Relaxed structures: Fm-3m LiCl(100) on Fm-3m Cs2PtCl6(100)

4 cells of LiCl(100) on 1 of Cs2PtCl6(100), with [01-1] along [011]; the film is strained by −0.1% and −0.1% in the plane and +0.3% along its normal. The learned potential PET-MAD placed the film on the substrate, for up to three pairs of terminations. DFT then relaxed up to 6 Å on each side of the interface, with the rest of the substrate held and the rest of the film rigid, and the same atoms of each slab alone.

The interface (56 Cl, 8 Cs, 32 Li and 4 Pt atoms), relaxed in r2SCAN+rVV10:
100
Lattice="7.1792 0 0 0 7.1792 0 0 0 53.76" pbc="T T F"
Cl 3.586 3.583 6.531
Cs 3.584 7.176 6.643
Cl 1.931 1.933 8.899
Cl 5.252 1.936 8.893
Pt 3.591 3.585 8.883
Cl 1.926 5.231 8.893
Cl 5.25 5.236 8.891
Cl 3.592 3.588 11.217
Cs 0.002 3.587 11.44
Cs 3.591 7.175 11.496
Cl 7.177 7.177 11.694
Pt 0 0 14.034
Cl 1.654 1.654 14.034
Cl 5.526 1.654 14.034
Cl 1.654 5.526 14.034
Cl 5.526 5.526 14.034
Cl 0 0 16.373
Cs 3.59 0 16.572
Cs 0 3.59 16.572
Cl 3.59 3.59 16.771
Cl 1.936 1.936 19.11
Cl 5.243 1.936 19.11
Pt 3.59 3.59 19.11
Cl 1.936 5.243 19.11
Cl 5.243 5.243 19.11
Cl 3.59 3.59 21.447
Cs 0.002 3.596 21.649
Cs 3.589 7.177 21.71
Cl 7.175 0.008 21.91
Pt 7.178 0.007 24.233
Cl 1.664 1.651 24.221
Cl 5.515 1.651 24.223
Cl 1.665 5.543 24.22
Cl 5.515 5.541 24.223
Cs 0.011 3.599 26.467
Cl 7.168 0.005 26.59
Li 0.085 0.017 29.201
Cl 1.868 1.844 29.311
Cl 5.462 1.849 29.323
Cl 1.867 5.361 29.311
Cl 5.463 5.361 29.325
Li 3.67 0.021 29.435
Li 3.665 3.606 29.538
Li 0.078 3.609 29.701
Cl 0.079 0.017 31.878
Cl 3.667 0.016 31.894
Li 1.864 1.787 31.862
Li 5.463 1.789 31.865
Cl 3.665 3.606 31.94
Li 1.867 5.43 31.86
Li 5.462 5.428 31.864
Cl 0.078 3.606 31.994
Li 0.078 0.018 34.453
Li 3.668 0.018 34.453
Cl 1.873 1.813 34.453
Cl 5.462 1.813 34.453
Li 0.078 3.608 34.453
Li 3.668 3.608 34.453
Cl 1.873 5.403 34.453
Cl 5.462 5.403 34.453
Cl 0.078 0.018 37.002
Cl 3.668 0.018 37.002
Li 1.873 1.813 37.002
Li 5.462 1.813 37.002
Cl 0.078 3.608 37.002
Cl 3.668 3.608 37.002
Li 1.873 5.403 37.002
Li 5.462 5.403 37.002
Li 0.078 0.018 39.551
Li 3.668 0.018 39.551
Cl 1.873 1.813 39.551
Cl 5.462 1.813 39.551
Li 0.078 3.608 39.551
Li 3.668 3.608 39.551
Cl 1.873 5.403 39.551
Cl 5.462 5.403 39.551
Cl 0.078 0.018 42.1
Cl 3.668 0.018 42.1
Li 1.873 1.813 42.1
Li 5.462 1.813 42.1
Cl 0.078 3.608 42.1
Cl 3.668 3.608 42.1
Li 1.873 5.403 42.1
Li 5.462 5.403 42.1
Cl 1.873 1.811 44.621
Cl 5.462 1.811 44.621
Cl 1.873 5.4 44.621
Cl 5.462 5.4 44.621
Li 0.087 0.024 44.687
Li 3.676 0.024 44.687
Li 0.087 3.614 44.687
Li 3.676 3.614 44.687
Li 1.876 1.816 47.053
Li 5.465 1.816 47.053
Li 1.876 5.406 47.053
Li 5.465 5.406 47.053
Cl 0.081 0.016 47.229
Cl 3.671 0.016 47.229
Cl 0.081 3.606 47.229
Cl 3.671 3.606 47.229

The strained slab of Fm-3m LiCl(100) alone (32 Cl and 32 Li atoms), relaxed in r2SCAN+rVV10:
64
Lattice="7.1792 0 0 0 7.1792 0 0 0 32" pbc="T T F"
Cl 1.874 1.822 7.049
Cl 5.466 1.796 7.048
Cl 1.872 5.41 7.048
Cl 5.459 5.387 7.049
Li 0.071 0.023 7.233
Li 3.668 0.023 7.237
Li 0.075 3.607 7.235
Li 3.655 3.623 7.235
Li 1.869 1.819 9.576
Li 5.46 1.808 9.577
Li 1.867 5.408 9.583
Li 5.457 5.398 9.579
Cl 0.079 0.015 9.655
Cl 3.669 0.017 9.655
Cl 0.079 3.607 9.655
Cl 3.668 3.607 9.655
Li 0.078 0.018 12.176
Li 3.668 0.018 12.176
Cl 1.873 1.813 12.176
Cl 5.462 1.813 12.176
Li 0.078 3.608 12.176
Li 3.668 3.608 12.176
Cl 1.873 5.403 12.176
Cl 5.462 5.403 12.176
Cl 0.078 0.018 14.725
Cl 3.668 0.018 14.725
Li 1.873 1.813 14.725
Li 5.462 1.813 14.725
Cl 0.078 3.608 14.725
Cl 3.668 3.608 14.725
Li 1.873 5.403 14.725
Li 5.462 5.403 14.725
Li 0.078 0.018 17.274
Li 3.668 0.018 17.274
Cl 1.873 1.813 17.274
Cl 5.462 1.813 17.274
Li 0.078 3.608 17.274
Li 3.668 3.608 17.274
Cl 1.873 5.403 17.274
Cl 5.462 5.403 17.274
Cl 0.078 0.018 19.823
Cl 3.668 0.018 19.823
Li 1.873 1.813 19.823
Li 5.462 1.813 19.823
Cl 0.078 3.608 19.823
Cl 3.668 3.608 19.823
Li 1.873 5.403 19.823
Li 5.462 5.403 19.823
Cl 1.873 1.811 22.344
Cl 5.462 1.811 22.344
Cl 1.873 5.4 22.344
Cl 5.462 5.4 22.344
Li 0.087 0.024 22.41
Li 3.676 0.024 22.41
Li 0.087 3.614 22.41
Li 3.676 3.614 22.41
Li 1.876 1.816 24.775
Li 5.465 1.816 24.775
Li 1.876 5.406 24.775
Li 5.465 5.406 24.775
Cl 0.081 0.016 24.952
Cl 3.671 0.016 24.952
Cl 0.081 3.606 24.952
Cl 3.671 3.606 24.952
